Relaxed structures from a DFT study of O on C's site next to P on Si's site in SiC (F-43m)

They can include metastable forms and reference structures, such as a clean host or a free molecule. Learned potentials proposed many of the starting structures, and made any amorphous part.

A periodic cell (C127OPSi127, charge +3), relaxed in HSE06:
256
Lattice="-8.6979 8.6979 8.6979 8.6979 -8.6979 8.6979 8.6979 8.6979 -8.6979" pbc="T T T"
Si 8.644 6.577 -6.471
Si 8.701 4.349 -4.342
Si 6.515 6.53 -4.341
C 3.261 3.262 -3.262
C 11.959 3.262 -3.261
C 5.437 5.434 -3.263
C 9.784 5.436 -3.259
C 7.608 7.609 -3.258
C 5.438 9.781 -3.264
C 3.275 11.956 -3.266
Si 4.355 2.19 -2.181
Si 13.046 2.172 -2.172
Si 10.872 4.347 -2.169
Si 6.526 4.352 -2.174
Si 4.348 6.524 -2.174
Si 8.696 6.523 -2.167
Si 6.521 8.694 -2.169
Si 4.353 10.85 -2.18
C 3.259 1.096 -1.085
C 11.958 1.088 -1.088
C 5.436 3.262 -1.087
C 9.781 3.259 -1.087
C 3.262 5.437 -1.088
C 7.61 5.435 -1.086
C 5.436 7.609 -1.086
C 3.263 9.784 -1.089
C 1.117 11.988 -1.081
Si 13.039 0.001 -0.001
Si 2.173 2.198 0.001
Si 6.52 2.174 -0.004
Si 10.87 2.174 -0.001
Si 8.695 4.347 -0.001
Si 4.351 4.355 0
Si 2.175 6.524 -0.001
Si 6.524 6.523 0.002
Si 0.001 8.695 -0.002
Si 4.35 8.69 0.002
Si 2.177 10.855 -0.003
Si -0.054 0.053 0.053
C 11.958 -1.087 1.087
C 16.294 -1.081 1.093
C 1.081 1.101 1.093
C 5.42 1.071 1.083
C 9.783 1.086 1.087
C 14.13 1.09 1.085
C 3.261 3.265 1.088
C 7.605 3.256 1.088
C 11.958 3.262 1.086
C 1.087 5.437 1.087
C 5.439 5.437 1.091
C 9.783 5.435 1.087
C -1.087 7.613 1.087
C 3.263 7.611 1.089
C 7.611 7.611 1.089
C 1.09 9.789 1.084
C 5.436 9.787 1.085
C -1.071 11.976 1.083
C 3.255 11.988 1.057
C 1.122 14.182 1.052
Si 13.039 -2.175 2.176
Si 6.524 -0.004 2.17
Si 10.869 -0.002 2.172
Si 15.196 0.015 2.189
Si 2.121 0.053 2.227
Si -0.015 2.199 2.189
Si 4.349 2.182 2.17
Si 8.694 2.171 2.171
Si 13.041 2.176 2.171
Si 6.524 4.348 2.175
Si 10.87 4.348 2.166
Si 2.175 4.357 2.176
Si 0.002 6.527 2.172
Si 4.351 6.523 2.177
Si 8.699 6.522 2.171
Si -2.171 8.701 2.171
Si 2.176 8.695 2.173
Si 6.527 8.695 2.177
Si 0.004 10.872 2.17
Si 4.359 10.868 2.176
Si 2.203 13.047 2.196
C 5.42 -1.091 3.245
C 1.09 11.976 3.245
C 3.259 -3.259 3.27
C 11.958 -3.262 3.262
C 1.081 -1.081 3.275
C 9.783 -1.087 3.261
C 14.13 -1.089 3.264
C -1.09 1.089 3.264
C 3.266 1.084 3.258
C 7.605 1.084 3.258
C 11.961 1.086 3.26
C 1.088 3.266 3.264
C 5.435 3.259 3.261
C 9.786 3.262 3.263
C -1.086 5.435 3.26
C 3.262 5.438 3.262
C 7.619 5.437 3.27
C -3.262 7.609 3.263
C 1.087 7.613 3.261
C 5.441 7.612 3.266
C -1.084 9.79 3.258
C 3.261 9.794 3.253
C -3.26 11.96 3.261
C -1.084 14.13 3.258
Si 13.046 -4.346 4.346
Si 6.52 -2.178 4.348
Si 10.87 -2.175 4.348
Si 8.694 -0.003 4.345
Si 6.52 2.171 4.345
Si 10.867 2.161 4.336
Si 4.346 4.35 4.346
Si 8.696 4.338 4.344
Si -2.162 6.529 4.336
Si 2.175 6.526 4.348
Si -4.339 8.699 4.344
Si 0.003 8.701 4.345
Si 4.35 8.699 4.348
Si -2.171 10.875 4.345
Si 2.178 10.875 4.348
Si 4.355 -4.356 4.364
Si 2.173 -2.173 4.372
Si -0.015 0.015 4.373
Si 4.349 -0.004 4.356
Si 13.041 -0.003 4.35
Si -2.177 2.177 4.351
Si 2.168 2.183 4.357
Si 0.003 4.355 4.35
Si 6.524 6.52 4.351
C 5.436 -3.261 5.437
C 9.781 -3.261 5.433
C 3.261 -1.086 5.439
C 7.605 -1.086 5.431
C 11.958 -1.088 5.436
C 1.088 1.09 5.44
C 5.436 1.087 5.433
C 9.786 1.089 5.436
C -1.084 3.26 5.434
C 3.263 3.26 5.435
C 7.613 3.264 5.438
C -3.258 5.422 5.432
C 1.088 5.438 5.436
C 5.435 5.437 5.436
C -1.089 7.609 5.436
C 3.261 7.615 5.433
C -3.264 9.783 5.438
C 1.086 9.79 5.431
C 5.438 9.784 5.436
C -1.087 11.96 5.433
C 9.815 5.443 5.464
C -5.443 7.581 5.464
C 7.627 7.607 5.452
Si 8.701 -6.516 6.523
Si 6.526 -4.348 6.526
Si 10.872 -4.343 6.521
Si 4.351 -2.174 6.529
Si 8.695 -2.175 6.521
Si 2.175 0.001 6.531
Si 6.524 0.001 6.522
Si 10.87 -0.008 6.522
Si 0.003 2.176 6.529
Si 4.346 2.172 6.524
Si 8.696 2.17 6.512
Si -2.152 4.344 6.518
Si 2.174 4.35 6.524
Si 6.508 4.342 6.516
Si 10.861 4.289 6.463
Si -4.29 6.534 6.463
Si 0.008 6.526 6.522
Si 4.342 6.524 6.521
Si 8.676 6.494 6.523
Si -6.495 8.72 6.523
Si -2.171 8.699 6.512
Si 2.175 8.701 6.521
Si 6.516 8.694 6.523
Si -0.001 10.871 6.522
O -5.313 5.313 7.487
C 5.437 -5.437 7.609
C 9.784 -5.433 7.61
C 3.262 -3.262 7.611
C 7.61 -3.26 7.61
C 1.087 -1.087 7.611
C 5.439 -1.083 7.611
C 9.783 -1.087 7.609
C -1.086 1.086 7.609
C 3.262 1.088 7.612
C 7.619 1.096 7.611
C -3.258 3.258 7.596
C 1.088 3.262 7.612
C 5.435 3.262 7.611
C -1.086 5.435 7.609
C 3.261 5.436 7.61
C 7.602 5.439 7.613
C -3.29 7.581 7.617
C 1.087 7.612 7.609
C 5.433 7.612 7.61
C -1.096 9.777 7.611
C -7.576 7.576 7.658
Si 6.515 -6.515 8.704
Si 4.348 -4.348 8.698
Si 8.696 -4.341 8.697
Si 2.175 -2.175 8.698
Si 6.524 -2.172 8.697
Si 0.002 -0.002 8.701
Si 4.351 0.003 8.697
Si -2.162 2.161 8.703
Si 2.175 2.174 8.7
Si 6.524 2.177 8.694
Si -4.289 4.289 8.708
Si 0.008 4.348 8.7
Si 4.342 4.347 8.698
Si 8.676 4.349 8.669
Si -2.157 6.521 8.695
Si 2.174 6.523 8.697
Si 6.499 6.525 8.699
Si -4.349 8.72 8.669
Si 0.003 8.697 8.696
P -6.735 6.734 8.909
C -5.484 7.576 9.75
C 7.608 -5.432 9.783
C 5.436 -3.26 9.784
C 3.263 -1.086 9.785
C 1.087 1.086 9.787
C 5.441 1.092 9.786
C -1.089 3.262 9.783
C 3.261 3.259 9.789
C -3.29 5.443 9.755
C 1.087 5.435 9.786
C 5.433 5.436 9.786
C -1.092 7.608 9.782
Si 6.521 -4.343 10.869
Si 4.35 -2.172 10.864
Si 2.176 -0.001 10.869
Si 0.003 2.171 10.875
Si 4.35 2.173 10.873
Si -2.171 4.338 10.874
Si 2.175 4.347 10.875
Si 6.516 4.349 10.868
Si -4.349 6.494 10.894
Si 0.003 6.522 10.871
C 5.438 -5.438 11.956
C 3.263 -3.263 11.958
C 1.09 -1.09 11.963
C -1.084 1.084 11.964
C 3.261 1.079 11.968
C -3.264 3.264 11.957
C 1.086 3.256 11.964
C -1.096 5.437 11.951
Si 4.353 -4.354 13.024
Si 2.177 -2.177 13.029
Si 0.004 -0.004 13.046
Si -2.171 2.171 13.049
Si 2.178 2.174 13.049
Si -0.001 4.348 13.045
C -1.087 3.259 14.134
C 1.09 1.071 14.15
C -1.084 1.084 16.304

A periodic cell (C127OPSi127, charge +2, net moment 1 μB), relaxed in HSE06:
256
Lattice="-8.6979 8.6979 8.6979 8.6979 -8.6979 8.6979 8.6979 8.6979 -8.6979" pbc="T T T"
Si 8.69 8.687 -8.686
Si 8.69 6.536 -6.534
C 5.437 7.609 -5.438
Si 8.701 4.352 -4.351
Si 6.526 6.524 -4.355
Si 4.35 4.345 -4.346
Si 4.348 8.696 -4.35
C 3.261 3.25 -3.251
C 11.959 3.272 -3.273
C 5.441 5.435 -3.266
C 9.789 5.44 -3.268
C 3.263 7.609 -3.263
C 7.621 7.61 -3.273
C 5.437 9.786 -3.263
Si 4.356 2.171 -2.17
Si 8.7 2.177 -2.178
Si 13.048 2.177 -2.178
Si 2.176 4.349 -2.172
Si 6.526 4.351 -2.178
Si 10.874 4.351 -2.174
Si 4.351 6.524 -2.177
Si 8.7 6.525 -2.174
Si 2.175 8.693 -2.176
Si 6.526 8.699 -2.178
Si 4.346 10.867 -2.176
C 7.609 1.088 -1.085
C 11.959 1.091 -1.092
C 1.091 3.256 -1.083
C 5.437 3.26 -1.085
C 9.786 3.263 -1.09
C 3.263 5.436 -1.089
C 7.612 5.437 -1.09
C 1.089 7.61 -1.086
C 5.439 7.61 -1.092
C 3.262 9.783 -1.089
C 3.21 14.12 -1.101
C 3.257 1.053 -1.05
P 1.991 15.038 -0.184
Si 8.704 0.002 -0.002
Si 13.043 0.001 -0.002
Si 4.413 0.065 0.013
Si 2.179 2.186 0.005
Si 6.542 2.193 -0.002
Si 10.874 2.176 -0.003
Si 15.224 2.169 0.001
Si 0.002 4.349 0.002
Si 4.351 4.356 -0.002
Si 8.703 4.354 -0.003
Si 2.175 6.523 0
Si 6.524 6.525 -0.003
Si -0.001 8.693 0.001
Si 4.35 8.694 -0.002
Si 2.17 10.858 -0.005
Si 6.517 10.875 0.001
Si 4.338 13.039 0.012
C 1.073 14.12 1.036
C 7.613 -1.085 1.09
C 1.125 1.053 1.083
C 5.458 1.109 1.105
C 9.787 1.087 1.085
C 14.135 1.085 1.086
C -1.077 3.25 1.086
C 3.264 3.264 1.09
C 7.617 3.268 1.088
C 11.961 3.26 1.085
C 1.086 5.436 1.089
C 5.436 5.438 1.085
C 9.787 5.438 1.086
C -1.089 7.609 1.089
C 3.261 7.611 1.086
C 7.609 7.612 1.085
C 1.085 9.783 1.087
C 5.434 9.786 1.085
C 3.257 11.958 1.083
O 3.486 -0.863 1.312
Si 4.413 -2.161 2.239
Si 8.704 -2.176 2.176
Si 13.043 -2.176 2.176
Si 6.55 0.01 2.185
Si 10.873 -0.003 2.172
Si 15.214 0.001 2.176
Si 2.188 0.065 2.239
Si 0.005 2.171 2.182
Si 4.359 2.202 2.185
Si 8.704 2.176 2.17
Si 13.046 2.174 2.173
Si -2.172 4.345 2.175
Si 10.873 4.348 2.169
Si 2.173 4.356 2.176
Si 6.525 4.355 2.17
Si -0.003 6.524 2.177
Si 4.346 6.524 2.172
Si 8.697 6.524 2.169
Si -2.175 8.696 2.174
Si 2.172 8.694 2.176
Si 6.523 8.697 2.173
Si -0.002 10.867 2.172
Si 4.35 10.865 2.176
Si 2.187 13.039 2.164
C 3.257 -3.224 3.228
C 1.125 -1.092 3.228
C 1.089 11.974 3.247
C -1.073 14.136 3.247
C 7.609 -3.26 3.262
C 11.959 -3.267 3.265
C 5.458 -1.07 3.283
C 9.787 -1.09 3.262
C -1.083 1.083 3.258
C 3.279 1.109 3.283
C 7.619 1.092 3.267
C 11.961 1.083 3.258
C -3.261 3.261 3.262
C 1.089 3.26 3.262
C 5.441 3.271 3.267
C 9.787 3.259 3.257
C -1.092 5.435 3.266
C 3.259 5.438 3.262
C 7.608 5.438 3.257
C -3.264 7.609 3.263
C 1.082 7.61 3.265
C 5.432 7.612 3.258
C -1.089 9.786 3.263
C 3.26 9.786 3.26
C -3.261 11.958 3.263
Si 4.356 -4.344 4.346
Si 0.005 0.008 4.346
Si -2.175 2.175 4.35
Si 10.869 2.163 4.338
Si 8.687 4.338 4.331
Si 13.044 4.347 4.344
Si 6.512 6.521 4.338
Si 10.867 6.519 4.334
Si 4.347 8.697 4.348
Si 8.696 8.695 4.344
Si -2.174 10.873 4.348
Si 2.175 10.875 4.343
Si 8.7 -4.352 4.352
Si 2.179 -2.17 4.361
Si 6.542 -2.177 4.368
Si 10.874 -2.177 4.35
Si 4.359 0.01 4.376
Si 8.704 -0.004 4.35
Si 2.172 2.193 4.368
Si 6.524 2.176 4.35
Si -0.004 4.351 4.352
Si 4.345 4.355 4.35
Si -2.18 6.524 4.352
Si 2.172 6.525 4.35
Si -0.004 8.699 4.352
C 5.437 -3.26 5.435
C 9.786 -3.265 5.438
C 3.264 -1.085 5.439
C 7.617 -1.086 5.443
C 1.089 1.088 5.435
C 5.441 1.092 5.445
C 9.787 1.082 5.434
C -1.092 3.264 5.438
C 3.263 3.269 5.443
C 7.608 3.259 5.434
C 11.96 3.251 5.426
C 1.084 5.437 5.438
C 5.431 5.438 5.434
C 9.775 5.426 5.42
C -1.099 7.61 5.447
C 3.26 7.612 5.435
C 7.6 7.611 5.426
C -3.266 9.781 5.441
C 1.086 9.79 5.431
C 5.436 9.786 5.435
C -1.085 11.962 5.432
C -3.277 5.438 5.451
Si 8.701 -6.526 6.526
Si 6.526 -4.352 6.526
Si 4.351 -2.176 6.53
Si 8.703 -2.177 6.528
Si 2.173 0.002 6.53
Si 6.525 -0.004 6.53
Si -0.004 2.177 6.526
Si 4.345 2.176 6.53
Si 8.687 2.156 6.513
Si 6.505 4.338 6.513
Si 10.836 4.303 6.477
Si -2.177 4.352 6.526
Si 2.171 4.354 6.528
Si -4.36 6.536 6.516
Si 0 6.525 6.526
Si 4.343 6.524 6.522
Si 8.652 6.487 6.477
Si -6.511 8.687 6.516
Si -2.178 8.705 6.528
Si 2.174 8.7 6.52
Si 6.518 8.695 6.522
C 5.441 -5.441 7.61
C 3.263 -3.263 7.61
C 7.612 -3.265 7.611
C 1.086 -1.086 7.61
C 5.436 -1.09 7.612
C -1.092 1.092 7.61
C 3.259 1.087 7.612
C 7.608 1.082 7.613
C 9.775 3.246 7.601
C -3.277 3.276 7.612
C 1.084 3.263 7.611
C 5.431 3.259 7.613
C -1.093 5.44 7.615
C 3.26 5.438 7.612
C 7.594 5.426 7.601
C -3.296 7.606 7.648
C 1.087 7.612 7.609
C 5.434 7.611 7.609
C 9.771 7.559 7.597
Si 4.351 -4.352 8.698
Si 2.175 -2.174 8.698
Si 6.524 -2.177 8.699
Si -0.003 0.002 8.698
Si 4.346 -0.003 8.699
Si 2.172 2.176 8.699
Si 6.512 2.163 8.695
Si 4.343 4.348 8.699
Si 8.652 4.303 8.661
Si 0 4.351 8.7
Si -2.163 6.528 8.703
Si 2.174 6.524 8.698
Si 6.509 6.519 8.693
C 5.439 -3.267 9.785
C 3.261 -1.088 9.785
C 1.082 1.091 9.785
C 5.432 1.083 9.787
C -1.099 3.272 9.784
C 3.26 3.26 9.787
C 7.6 3.251 9.785
C 1.087 5.435 9.786
C 5.434 5.435 9.785
C -3.296 5.474 9.781
C 3.262 7.61 9.784
C 7.609 7.606 9.781
Si 4.35 -2.176 10.869
Si 2.172 0.001 10.869
Si -0.004 2.177 10.873
Si 4.347 2.174 10.872
Si 2.175 4.346 10.875
Si 6.518 4.347 10.87
Si -2.178 4.354 10.88
C 3.262 -3.263 11.958
C 1.086 -1.087 11.958
C -1.089 1.088 11.96
C 3.26 1.085 11.961
C -3.266 3.266 11.956
C 1.086 3.257 11.964
Si 4.35 0.001 13.039
Si -2.174 2.174 13.048
Si 2.175 2.169 13.05
C 3.257 -1.092 14.132
C 1.089 1.072 14.148
C -1.085 3.257 14.136
C -1.073 1.072 16.31

A periodic cell (C127OPSi127, charge +1), relaxed in HSE06:
256
Lattice="-8.6979 8.6979 8.6979 8.6979 -8.6979 8.6979 8.6979 8.6979 -8.6979" pbc="T T T"
C 5.439 7.608 -5.439
Si 6.529 6.522 -4.358
Si 4.35 8.696 -4.352
C 11.959 3.274 -3.275
C 5.441 5.435 -3.266
C 9.789 5.44 -3.269
C 3.264 7.609 -3.263
C 7.623 7.61 -3.275
C 5.438 9.784 -3.264
C 3.261 3.248 -3.249
Si 4.353 2.164 -2.163
Si 8.7 2.177 -2.178
Si 2.176 4.347 -2.171
Si 6.526 4.351 -2.178
Si 10.874 4.352 -2.177
Si 4.352 6.523 -2.178
Si 8.701 6.525 -2.177
Si 2.176 8.695 -2.175
Si 6.527 8.699 -2.18
Si 4.344 10.87 -2.179
C 7.61 1.088 -1.086
C 11.96 1.091 -1.092
C 1.091 3.255 -1.083
C 5.438 3.261 -1.086
C 9.787 3.264 -1.091
C 3.263 5.436 -1.088
C 7.613 5.438 -1.091
C 1.091 7.61 -1.084
C 5.44 7.611 -1.092
C 3.262 9.784 -1.089
C 3.2 14.096 -1.125
C 3.258 1.05 -1.044
P 2.075 15.122 -0.1
Si 8.703 0.002 -0.001
Si 4.413 0.064 0.033
Si 2.18 2.181 0.006
Si 6.548 2.199 0
Si 10.874 2.176 -0.003
Si 15.227 2.165 -0.001
Si 0.003 4.347 0.002
Si 4.351 4.354 -0.001
Si 8.706 4.357 -0.003
Si 2.175 6.523 0.001
Si 6.525 6.525 -0.003
Si -0.001 8.695 0.002
Si 4.349 8.697 -0.003
Si 2.168 10.866 -0.007
Si 6.514 10.878 -0.001
Si 4.325 13.054 -0.004
Si 0.007 17.372 -0.004
C 1.049 14.096 1.025
C 7.613 -1.083 1.091
C 1.131 1.05 1.084
C 5.475 1.126 1.105
C 9.787 1.087 1.085
C 14.137 1.084 1.085
C -1.075 3.248 1.087
C 3.266 3.264 1.091
C 7.624 3.274 1.088
C 11.962 3.26 1.086
C 1.086 5.436 1.089
C 5.436 5.438 1.085
C 9.789 5.44 1.086
C -1.089 7.609 1.089
C 3.26 7.611 1.086
C 7.609 7.613 1.086
C 1.086 9.784 1.088
C 5.433 9.788 1.085
C 3.256 11.963 1.081
O 3.602 -0.747 1.428
Si 8.703 -2.176 2.177
Si 4.413 -2.141 2.239
Si 6.552 0.015 2.19
Si 10.874 -0.004 2.171
Si 15.221 -0.004 2.171
Si 2.208 0.064 2.239
Si 0.011 2.164 2.179
Si 4.364 2.203 2.19
Si 8.706 2.178 2.172
Si 13.048 2.172 2.172
Si -2.171 4.343 2.176
Si 10.874 4.348 2.172
Si 2.173 4.354 2.177
Si 6.527 4.357 2.172
Si -0.003 6.523 2.178
Si 4.345 6.525 2.171
Si 8.697 6.525 2.172
Si -2.177 8.696 2.176
Si 2.172 8.697 2.175
Si 6.521 8.699 2.172
Si -0.005 10.87 2.17
Si 4.345 10.872 2.171
Si 2.17 13.054 2.151
Si 0.007 15.217 2.151
C 3.258 -3.218 3.224
C 1.131 -1.091 3.224
C 1.088 11.972 3.248
C -1.074 14.135 3.248
C 7.61 -3.26 3.263
C 11.96 -3.267 3.266
C 5.475 -1.07 3.301
C 9.787 -1.09 3.262
C -1.081 1.082 3.256
C 3.279 1.126 3.301
C 7.624 1.095 3.27
C 11.962 1.08 3.255
C -3.26 3.259 3.261
C 1.089 3.261 3.263
C 5.444 3.275 3.27
C 9.788 3.259 3.256
C -1.092 5.435 3.266
C 3.259 5.438 3.262
C 7.608 5.439 3.256
C -3.265 7.608 3.265
C 1.082 7.611 3.266
C 5.429 7.612 3.255
C -1.09 9.784 3.264
C 3.26 9.788 3.259
C -3.262 11.957 3.264
Si 4.353 -4.338 4.339
Si 0.011 0.004 4.339
Si -2.173 2.173 4.348
Si 10.872 2.162 4.337
Si 8.69 4.341 4.334
Si 13.042 4.344 4.347
Si 6.511 6.523 4.337
Si 10.866 6.517 4.343
Si 4.347 8.699 4.346
Si 8.693 8.693 4.347
Si 2.173 10.878 4.34
Si 0.003 13.049 4.343
Si 8.7 -4.353 4.351
Si 2.18 -2.169 4.356
Si 6.548 -2.174 4.373
Si 10.874 -2.178 4.35
Si 4.364 0.015 4.378
Si 8.706 -0.003 4.353
Si 2.175 2.199 4.373
Si 6.527 2.178 4.353
Si -0.004 4.351 4.351
Si 4.346 4.357 4.353
Si -2.183 6.522 4.354
Si 2.171 6.525 4.351
Si -0.006 8.699 4.353
Si -2.176 10.871 4.35
Si -4.348 13.041 4.353
C 5.438 -3.26 5.435
C 9.787 -3.266 5.439
C 3.266 -1.083 5.439
C 7.624 -1.087 5.449
C 1.089 1.089 5.435
C 5.444 1.095 5.45
C 9.788 1.081 5.434
C 11.956 3.244 5.419
C -1.091 3.263 5.438
C 3.262 3.274 5.449
C 7.608 3.259 5.434
C -3.276 5.437 5.449
C 1.083 5.438 5.439
C 5.43 5.439 5.434
C 9.772 5.423 5.417
C -1.101 7.61 5.449
C 3.26 7.613 5.435
C 7.593 7.607 5.419
C -3.267 9.78 5.443
C 1.087 9.79 5.432
C 5.436 9.787 5.434
C -1.086 11.961 5.433
Si 6.526 -4.353 6.525
Si 4.351 -2.176 6.528
Si 8.706 -2.177 6.531
Si 2.173 0.002 6.528
Si 6.527 -0.003 6.532
Si -0.004 2.177 6.525
Si 4.346 2.178 6.532
Si 8.69 2.16 6.515
Si 6.509 4.341 6.515
Si 10.842 4.311 6.486
Si -2.18 4.351 6.526
Si 2.172 4.357 6.531
Si -4.373 6.519 6.531
Si -0.002 6.525 6.526
Si 4.346 6.525 6.523
Si 8.66 6.493 6.486
Si -6.528 8.674 6.531
Si -2.185 8.702 6.535
Si 2.174 8.701 6.52
Si 6.521 8.693 6.519
Si 4.35 10.876 6.517
C 5.441 -5.441 7.61
C 3.263 -3.263 7.61
C 7.613 -3.266 7.612
C 1.086 -1.086 7.61
C 5.436 -1.09 7.613
C -1.092 1.092 7.61
C 3.259 1.087 7.613
C 7.608 1.081 7.613
C 9.772 3.242 7.598
C -3.276 3.274 7.612
C 1.083 3.264 7.612
C 5.43 3.259 7.613
C -1.094 5.44 7.615
C 3.261 5.44 7.614
C 7.591 5.423 7.598
C 9.747 7.548 7.573
C 1.087 7.612 7.61
C 5.435 7.611 7.609
C -3.299 7.607 7.654
Si 4.352 -4.352 8.698
Si 2.175 -2.174 8.698
Si 6.525 -2.178 8.7
Si -0.003 0.003 8.698
Si 4.345 -0.004 8.7
Si 2.171 2.176 8.7
Si 6.511 2.162 8.698
Si 4.346 4.348 8.7
Si 8.66 4.311 8.668
Si -0.002 4.352 8.7
Si -2.168 6.529 8.704
Si 2.175 6.524 8.699
Si 6.517 6.517 8.691
Si 4.348 8.698 8.695
C 5.44 -3.267 9.786
C 3.26 -1.089 9.786
C 1.082 1.091 9.786
C 5.429 1.08 9.787
C 7.593 3.244 9.781
C -1.101 3.274 9.785
C 3.26 3.26 9.787
C 1.087 5.435 9.787
C 5.435 5.434 9.786
C -3.299 5.479 9.782
C 3.262 7.609 9.784
C 7.614 7.605 9.779
Si 4.349 -2.178 10.872
Si 2.172 0 10.872
Si -0.006 2.178 10.873
Si 4.347 2.172 10.874
Si 2.174 4.346 10.875
Si 6.521 4.344 10.868
Si -2.185 4.36 10.877
Si 4.348 6.52 10.873
C 3.262 -3.263 11.959
C 1.086 -1.087 11.959
C -1.09 1.089 11.959
C 3.26 1.084 11.963
C -3.267 3.268 11.954
C 1.087 3.257 11.964
Si 4.345 -0.004 13.047
Si -2.176 2.175 13.046
Si 2.173 2.165 13.052
C 3.256 -1.093 14.138
C 1.088 1.073 14.147
C -1.086 3.258 14.136
Si 0.003 2.169 15.224
C -1.074 1.073 16.31
